Relaxed surfaces of GdLiZn2Ge2 (P-3m1)

Miller indices refer to the conventional cell with roughly a = 4.2 Å, c = 6.9 Å. A slab's termination, or an adsorbate's site, needn't be the most stable one. Unless it was free, the lattice is the bulk crystal's, which may come from another functional.

A (0001) slab (4 Gd, 8 Ge, 4 Li and 8 Zn atoms, net moment 28.2 μB), relaxed in r2SCAN:
24
Lattice="4.2222 0 0 0 7.3131 0 0 0 29.2224" pbc="T T F"
Li 0 7.28 7.819
Zn 0 2.473 9.019
Zn 2.111 6.072 9.128
Ge 2.111 1.205 9.175
Ge 0 4.897 9.324
Gd 2.111 3.658 11.11
Gd 0 7.309 11.187
Ge 0 2.439 12.899
Ge 2.111 6.092 12.924
Zn 2.111 1.221 13.447
Zn 0 4.873 13.437
Li 2.111 3.667 14.601
Li 0 7.303 14.621
Zn 0 2.436 15.776
Zn 2.111 6.097 15.785
Ge 2.111 1.218 16.324
Ge 0 4.878 16.298
Gd 2.111 3.661 18.035
Gd 0 7.312 18.112
Ge 2.111 6.073 19.899
Ge 0 2.451 20.048
Zn 0 4.898 20.094
Zn 2.111 1.184 20.203
Li 2.111 3.69 21.403

A (0001) slab (2 Gd, 4 Ge, 2 Li and 4 Zn atoms, net moment 14.1 μB), relaxed in r2SCAN with the first 5 atoms held:
12
Lattice="4.2222 0 0 -2.1111 3.6566 0 0 0 28.0521" pbc="T T F"
Ge 0 2.438 12.922
Zn 2.111 1.219 13.441
Li 0 0 14.611
Zn 0 2.438 15.781
Ge 2.111 1.219 16.301
Li 0 0 7.838
Ge 2.111 1.219 9.134
Zn 0 2.438 9.201
Gd 0 0 11.225
Gd 0 0 18.16
Ge 0 2.438 19.823
Zn 2.111 1.219 20.149

A (01-11) slab (8 Gd, 16 Ge, 8 Li and 16 Zn atoms, net moment 56.4 μB), relaxed in r2SCAN:
48
Lattice="8.1074 0 0 2.1989 8.1532 0 0 0 28.3124" pbc="T T F"
Li 5.229 7.333 7.867
Zn 4.944 0.89 8.626
Zn 6.027 4.89 8.622
Ge 7.777 6.643 8.823
Ge 6.694 2.568 8.956
Ge 2.599 1.447 9.327
Ge 3.725 5.595 9.343
Gd 8.055 0.005 9.41
Gd 9.185 4.085 9.391
Zn 4.192 3.241 10.143
Zn 5.082 7.381 10.505
Li 5.127 0.819 11.134
Li 6.215 4.869 11.126
Zn 7.237 2.421 11.429
Zn 8.264 6.514 11.372
Ge 7.666 0.1 12.272
Ge 8.773 4.211 12.267
Gd 2.202 1.617 12.496
Gd 3.291 5.65 12.501
Ge 4.809 3.075 12.726
Ge 5.941 7.146 12.817
Zn 5.182 0.818 13.717
Zn 6.276 4.839 13.71
Li 8.445 6.475 14.141
Li 7.358 2.382 14.171
Zn 1.42 4.018 14.602
Zn 2.514 8.039 14.595
Ge 1.755 1.711 15.495
Ge 2.887 5.782 15.586
Gd 4.405 3.207 15.811
Gd 5.494 7.24 15.816
Ge 5.939 0.604 16.04
Ge 7.031 4.647 16.045
Zn 7.539 2.344 16.941
Zn 8.567 6.436 16.883
Li 1.482 3.988 17.186
Li 2.569 8.038 17.178
Zn 2.614 1.476 17.807
Zn 3.504 5.617 18.169
Gd 5.549 0.699 18.902
Gd 6.618 4.772 18.922
Ge 3.971 3.262 18.969
Ge 5.097 7.41 18.985
Ge 9.11 6.289 19.356
Ge 8.026 2.214 19.489
Zn 1.669 3.967 19.691
Zn 2.752 7.967 19.686
Li 2.468 1.524 20.446

A (01-12) slab (5 Gd, 10 Ge, 5 Li and 10 Zn atoms, net moment 35.2 μB), relaxed in r2SCAN:
30
Lattice="4.2222 0 0 0 10.069 0 0 0 26.3306" pbc="T T F"
Ge 2.111 2.046 7.666
Li 2.111 4.916 8.05
Gd 0 0.044 8.16
Zn 0 3.088 8.271
Ge 2.111 7.953 8.353
Zn 0 6.741 8.459
Ge 0 4.782 10.117
Zn 2.111 9.378 10.49
Zn 2.111 6.068 10.616
Gd 2.111 2.651 10.667
Li 0 7.78 10.828
Ge 0 0.484 11.104
Ge 2.111 7.412 12.74
Zn 0 1.943 13.102
Li 2.111 0.277 13.165
Gd 0 5.312 13.165
Zn 0 8.68 13.229
Ge 2.111 3.211 13.59
Ge 0 0.07 15.227
Li 0 2.843 15.503
Zn 2.111 4.555 15.715
Gd 2.111 7.972 15.664
Zn 2.111 1.245 15.841
Ge 0 5.841 16.214
Zn 0 3.882 17.871
Ge 2.111 2.67 17.977
Zn 0 7.535 18.06
Gd 0 0.51 18.17
Li 2.111 5.707 18.281
Ge 2.111 8.577 18.665

A (01-13) slab (12 Gd, 24 Ge, 12 Li and 24 Zn atoms, net moment 85.2 μB), relaxed in r2SCAN with the first 30 atoms held:
72
Lattice="8.4445 0 0 -2.1111 12.9706 0 0 0 27.087" pbc="T T F"
Ge 0 10.995 11.464
Ge 4.222 10.995 11.464
Li 0 8.032 11.592
Li 4.222 8.032 11.592
Ge 0 5.068 11.721
Ge 4.222 5.068 11.721
Zn 2.111 6.376 11.932
Zn 6.333 6.376 11.932
Gd 2.111 3.092 12.568
Gd 6.333 3.092 12.568
Zn 0 12.779 13.204
Zn 4.222 12.779 13.204
Ge 0 1.117 13.415
Ge 4.222 1.117 13.415
Li 2.111 11.124 13.543
Li 6.333 11.124 13.543
Ge 2.111 8.161 13.672
Ge 6.333 8.161 13.672
Zn 0 9.469 13.883
Zn 4.222 9.469 13.883
Gd 0 6.185 14.519
Gd 4.222 6.185 14.519
Zn 0 2.901 15.155
Zn 4.222 2.901 15.155
Ge 2.111 4.209 15.366
Ge 6.333 4.209 15.366
Li 2.111 1.246 15.495
Li 6.333 1.246 15.495
Ge 0 11.253 15.623
Ge 4.222 11.253 15.623
Li 0.001 1.692 7.775
Ge 6.334 11.804 7.85
Ge 2.112 11.686 7.944
Zn 0.03 12.947 8.282
Zn 4.193 12.946 8.283
Gd -0.02 9.912 8.694
Gd 4.243 9.911 8.693
Ge 2.115 7.812 9.352
Ge 6.33 7.811 9.368
Li 2.089 4.868 9.531
Li 6.356 4.868 9.527
Zn 0.003 6.592 9.524
Zn 4.22 6.564 9.521
Ge 2.105 2.082 9.619
Ge 6.339 2.082 9.623
Zn 4.222 3.218 10.02
Zn 0 3.176 10.132
Gd 4.222 0.046 10.612
Gd 0.001 0.012 10.659
Zn 2.111 9.695 11.133
Zn 6.334 9.654 11.213
Zn 2.111 12.594 15.874
Zn 6.334 12.553 15.954
Gd 2.11 9.265 16.428
Gd 6.334 9.231 16.475
Zn 2.111 6.102 16.955
Zn 6.334 6.059 17.067
Ge 0.006 7.195 17.468
Ge 4.216 7.196 17.464
Zn 2.108 2.686 17.563
Zn 6.336 2.713 17.566
Li 0.022 4.409 17.556
Li 4.2 4.409 17.559
Ge -0.004 1.465 17.735
Ge 4.226 1.466 17.719
Gd 0.02 12.336 18.393
Gd 4.202 12.337 18.394
Zn -0.03 9.301 18.805
Zn 4.251 9.302 18.804
Ge 6.333 10.562 19.143
Ge 2.111 10.444 19.237
Li 2.11 7.586 19.312
